Relaxed surfaces of Ba6ThO8 (Fm-3m)

Miller indices refer to the conventional cell with roughly a = 11.0 Å. A slab's termination, or an adsorbate's site, needn't be the most stable one. Unless it was free, the lattice is the bulk crystal's, which may come from another functional.

A (100) slab (12 Ba, 16 O and 2 Th atoms), relaxed in r2SCAN with the first 15 atoms held:
30
Lattice="7.7708 0 0 0 7.7708 0 0 0 24.4533" pbc="T T F"
Ba 3.885 0 9.637
O 2.233 2.233 9.637
O 5.537 2.233 9.637
Ba 0 3.885 9.637
Th 3.885 3.885 9.637
O 2.233 5.537 9.637
O 5.537 5.537 9.637
O 3.885 3.885 11.974
O 3.885 0 12.385
Ba 1.943 1.943 12.385
Ba 5.828 1.943 12.385
O 0 3.885 12.385
Ba 1.943 5.828 12.385
Ba 5.828 5.828 12.385
O 0 0 12.796
O 0.016 7.757 6.818
Ba 1.881 1.89 6.997
Ba 5.89 1.881 6.99
Ba 1.873 5.9 6.988
Ba 5.88 5.885 6.995
O 3.881 0.004 7.076
O 7.764 3.889 7.076
O 3.907 3.868 7.288
O 1.608 1.613 14.985
O 6.168 1.608 14.959
O 1.611 6.175 14.962
O 6.165 6.161 14.985
Th 0 7.769 15.036
Ba 3.883 0.006 15.136
Ba 0.005 3.88 15.133

A (100) slab (12 Ba, 16 O and 2 Th atoms), relaxed in r2SCAN with the first 8 atoms held:
30
Lattice="7.7708 0 0 0 7.7708 0 0 0 24.4533" pbc="T T F"
O 0.016 7.757 6.818
Ba 1.881 1.89 6.997
Ba 5.89 1.881 6.99
Ba 1.873 5.9 6.988
Ba 5.88 5.885 6.995
O 3.881 0.004 7.076
O 7.764 3.889 7.076
O 3.907 3.868 7.288
O 2.224 2.229 9.599
O 5.542 2.229 9.565
Th 3.887 3.884 9.593
O 2.232 5.539 9.562
O 5.543 5.547 9.6
Ba 3.881 0 9.669
Ba 0 3.892 9.67
O 3.888 3.882 11.927
Ba 5.87 1.9 12.357
Ba 1.905 5.866 12.361
Ba 1.999 1.997 12.461
Ba 5.773 5.772 12.463
O 3.885 0 12.597
O 0 3.886 12.597
O 0.002 7.768 12.808
O 6.172 1.598 14.933
O 1.602 6.168 14.935
O 1.612 1.61 15.01
O 6.159 6.157 15.011
Th 0.002 7.769 15.047
Ba 3.887 0.001 15.194
Ba 0 3.883 15.194

A (100) slab with H added as an adsorbate (12 Ba, 1 H, 16 O and 2 Th atoms, net moment 1 μB), relaxed in r2SCAN with the first 8 atoms held:
31
Lattice="7.7708 0 0 0 7.7708 0 0 0 24.4533" pbc="T T F"
Ba 3.883 0.006 6.818
Ba 0.005 3.88 6.82
Th 0 7.769 6.917
O 1.608 1.613 6.969
O 6.168 1.608 6.994
O 1.611 6.175 6.991
O 6.165 6.161 6.968
O 0 0 9.157
O 3.884 0.001 9.432
O 0.001 3.886 9.396
Ba 1.986 1.992 9.537
Ba 5.782 5.777 9.53
Ba 5.86 1.918 9.607
Ba 1.914 5.851 9.604
O 3.885 3.885 10.034
Ba 3.883 0 12.231
Ba 0.001 3.895 12.257
O 2.23 2.218 12.365
O 5.536 2.22 12.409
Th 3.887 3.885 12.399
O 2.24 5.55 12.412
O 5.539 5.557 12.366
O 3.897 3.868 14.675
O 3.889 0.004 14.819
O -0.001 3.889 14.814
Ba 1.804 1.931 15.036
Ba 5.965 5.85 15.038
Ba 5.944 1.952 15.05
Ba 1.822 5.83 15.058
O 0.017 7.759 15.053
H 3.886 0.006 15.808

A (100) slab with H added as an adsorbate (12 Ba, 1 H, 16 O and 2 Th atoms, net moment 1 μB), relaxed in r2SCAN with the first 8 atoms held:
31
Lattice="7.7708 0 0 0 7.7708 0 0 0 24.4533" pbc="T T F"
O 0.016 7.757 6.818
Ba 1.881 1.89 6.997
Ba 5.89 1.881 6.99
Ba 1.873 5.9 6.988
Ba 5.88 5.885 6.995
O 3.881 0.004 7.076
O 7.764 3.889 7.076
O 3.907 3.868 7.288
O 2.224 2.231 9.592
O 5.553 2.217 9.573
Th 3.898 3.874 9.593
O 2.238 5.533 9.616
O 5.54 5.547 9.591
Ba 0.003 3.901 9.664
Ba 3.871 7.768 9.663
O 3.929 3.843 11.925
Ba 5.895 1.877 12.302
Ba 1.957 5.815 12.349
Ba 1.983 1.975 12.469
Ba 5.796 5.79 12.469
O 3.873 0.038 12.618
O 7.733 3.899 12.617
O 0.081 7.692 12.87
O 6.175 1.597 14.927
O 1.559 1.582 14.971
O 1.794 5.978 14.986
O 6.19 6.213 14.971
Th 7.76 0.012 15.112
Ba 3.974 0.184 15.29
Ba 7.587 3.799 15.29
H 2.003 5.769 15.916

A (100) slab with H added as an adsorbate (12 Ba, 1 H, 16 O and 2 Th atoms, net moment 1 μB), relaxed in r2SCAN with the first 8 atoms held:
31
Lattice="7.7708 0 0 0 7.7708 0 0 0 24.4533" pbc="T T F"
Ba 3.883 0.006 6.818
Ba 0.005 3.88 6.82
Th 0 7.769 6.917
O 1.608 1.613 6.969
O 6.168 1.608 6.994
O 1.611 6.175 6.991
O 6.165 6.161 6.968
O 0 0 9.157
O 3.885 0 9.373
O 0.001 3.885 9.374
Ba 1.983 1.983 9.516
Ba 5.786 5.786 9.509
Ba 5.867 1.904 9.609
Ba 1.905 5.868 9.609
O 3.885 3.886 10.058
Ba 3.89 0 12.315
Ba 0 3.889 12.315
Th 3.887 3.887 12.345
O 2.25 2.249 12.377
O 5.513 2.261 12.432
O 2.26 5.514 12.432
O 5.523 5.523 12.375
O 0.002 3.884 14.795
O 3.887 3.886 14.827
O 3.888 7.769 14.795
Ba 1.824 1.827 15.03
Ba 5.94 5.942 15.036
Ba 5.921 1.849 15.14
Ba 1.846 5.924 15.138
O 7.77 0 15.185
H 3.885 3.885 15.816

A (100) slab with H added as an adsorbate (12 Ba, 1 H, 16 O and 2 Th atoms, net moment 0.4 μB), relaxed in r2SCAN with the first 8 atoms held:
31
Lattice="7.7708 0 0 0 7.7708 0 0 0 24.4533" pbc="T T F"
O 0.016 7.757 6.818
Ba 1.881 1.89 6.997
Ba 5.89 1.881 6.99
Ba 1.873 5.9 6.988
Ba 5.88 5.885 6.995
O 3.881 0.004 7.076
O 7.764 3.889 7.076
O 3.907 3.868 7.288
Th 3.888 3.883 9.545
O 2.258 2.262 9.624
O 5.506 2.266 9.608
O 2.27 5.501 9.605
O 5.51 5.513 9.623
Ba 0.001 3.891 9.67
Ba 3.881 7.77 9.669
O 3.89 3.885 12.257
Ba 5.923 1.849 12.401
Ba 1.863 1.861 12.423
Ba 1.856 5.916 12.407
Ba 5.912 5.91 12.423
O 3.885 0.001 12.54
O 0 3.886 12.54
O 0.004 7.769 12.826
H 3.892 3.882 13.226
O 1.598 1.598 14.924
O 6.177 1.596 14.891
O 1.598 6.174 14.893
O 6.175 6.174 14.924
Th 0.002 -0.001 15.164
Ba 3.888 0.002 15.275
Ba -0.001 3.884 15.275

A (100) slab with H added as an adsorbate (12 Ba, 1 H, 16 O and 2 Th atoms, net moment 1 μB), relaxed in r2SCAN with the first 8 atoms held:
31
Lattice="7.7708 0 0 0 7.7708 0 0 0 24.4533" pbc="T T F"
Ba 3.883 0.006 6.818
Ba 0.005 3.88 6.82
Th 0 7.769 6.917
O 1.608 1.613 6.969
O 6.168 1.608 6.994
O 1.611 6.175 6.991
O 6.165 6.161 6.968
O 0 0 9.157
O 3.886 0.001 9.379
O 0.003 3.885 9.38
Ba 1.986 1.985 9.522
Ba 5.785 5.784 9.516
Ba 5.863 1.909 9.603
Ba 1.911 5.863 9.602
O 3.886 3.886 10.032
Ba 3.889 0 12.311
Ba 0.001 3.888 12.311
O 2.233 2.232 12.407
Th 3.887 3.886 12.365
O 5.541 5.54 12.408
O 5.528 2.245 12.475
O 2.246 5.528 12.475
O 3.887 3.886 14.714
O 0.004 3.883 14.803
O 3.891 7.769 14.803
Ba 1.944 1.945 15.034
Ba 5.829 5.829 15.037
Ba 5.758 2.016 15.167
Ba 2.017 5.758 15.167
O 0.003 -0.001 15.514
H 0.008 0.001 16.489

A (100) slab (12 Ba, 16 O and 2 Th atoms), relaxed in r2SCAN with the first 8 atoms held:
30
Lattice="7.7708 0 0 0 7.7708 0 0 0 24.4533" pbc="T T F"
Ba 3.883 0.006 6.818
Ba 0.005 3.88 6.82
Th 0 7.769 6.917
O 1.608 1.613 6.969
O 6.168 1.608 6.994
O 1.611 6.175 6.991
O 6.165 6.161 6.968
O 0 0 9.157
O 3.886 0.001 9.39
O 0.002 3.886 9.391
Ba 1.994 1.994 9.523
Ba 5.776 5.776 9.517
Ba 5.864 1.908 9.606
Ba 1.91 5.864 9.605
O 3.885 3.885 10.064
Ba 3.887 0.001 12.282
Ba 0.001 3.888 12.282
O 2.227 2.227 12.365
O 5.537 2.236 12.434
Th 3.887 3.887 12.403
O 2.236 5.538 12.433
O 5.546 5.546 12.363
O 3.887 3.885 14.735
O 0 3.885 14.814
O 3.886 7.769 14.814
Ba 1.846 1.847 14.942
Ba 5.926 5.927 14.943
Ba 5.864 1.91 15.034
Ba 1.909 5.865 15.035
O 0.002 0 15.228
